Trigonal Hf2Ti3Rh from first principles

The starting structure is a guess, made by putting other elements into another crystal's structure, and relaxing or resizing it with learned potentials.

The geometry is from r2SCAN (our DFT code, 500 eV cutoff) under symmetry constraints. Values from PBEsol (our DFT code) follow a separate relaxation.

Computing times, on virtual CPUs of a shared Intel Xeon server
Method | k-points | One run
r2SCAN (our DFT code) | 8×8×8 | 1.7 min on 1 CPU
PBEsol (our DFT code) | 8×8×8 | 60 s on 1 CPU
LAK (VASP) | 8×8×8 | not given
OFR2 (VASP) | 8×8×8 | not given
HSE06 (our DFT code) | 7×7×7 | 72 s on 6 CPUs
One run is the wall time to compute the 6-atom cell from scratch, at fixed geometry with those k-points, plus any analysis of its bands, orbitals and charges, which differs between methods.

The plasma energy is the unscreened one, from the bands' slopes on the Fermi surface, which was sampled on a fine grid of its own, and not on the k-mesh. It is not the plasmon's energy, which is shifted by transitions between bands. Among metals that have been measured, Drude fits to optical data mostly come within 10% of such values for simple and noble metals. They are up to about 40% lower for transition metals and their compounds, and lower still for strongly correlated ones. The mean over directions is a root mean square. Spin-orbit coupling can matter with Hf: in tests on metals with 5d elements, it lowered the plasma energy by 5% typically and 17% at most. The resistivity is only the part that phonons cause in a perfect, ordered crystal, by the Boltzmann equation with harmonic phonons and no thermal expansion. In tests, half of 74 compounds measured 1.1 to 2 times r2SCAN's value, or 1.2 to 2.1 times PBEsol's, in part from their defects. A quarter measured more, carbides often several times as much, and a few about a third less than was computed. Spin-orbit coupling is left out, and can matter with Hf: in tests with Ta, W, Re, Ir and Pt, leaving it out put the resistivity 4 to 36% low. With a mean free path under about 3 nm a real metal's resistivity begins to saturate. That is left out, and may be why PBEsol puts titanium's and vanadium's about 25% high. Vanadium's is 60% high in r2SCAN, which makes its coupling too strong. The mean over directions is the inverse of the mean conductivity, and is near a polycrystal's value.

The crystal is trigonal (R-3m). Its primitive cell in POSCAR format:
Hf2Ti3Rh
1.0
2.7726 1.6008 4.0454
-2.7726 1.6008 4.0454
0 -3.2016 4.0454
Ti Rh Hf
3 1 2
Direct
0 0 0.5
0.5 0 0
0 0.5 0
0 0 0
0.3759 0.3759 0.3759
0.6241 0.6241 0.6241

Formation energy (eV/atom): r2SCAN gives −0.360, PBEsol gives −0.355
Volume per atom (Å³): r2SCAN gives 17.95, PBEsol gives 17.42
Resistivity from phonons at 300 K (mean over directions), in μΩ cm: PBEsol gives 72.6
Drude plasma energy (mean over directions), in eV: r2SCAN gives 2.83, PBEsol gives 2.95

It has no band gap in r2SCAN. It has none in HSE06 either.

At 0 K, r2SCAN finds no imaginary vibration in a supercell of 48 atoms.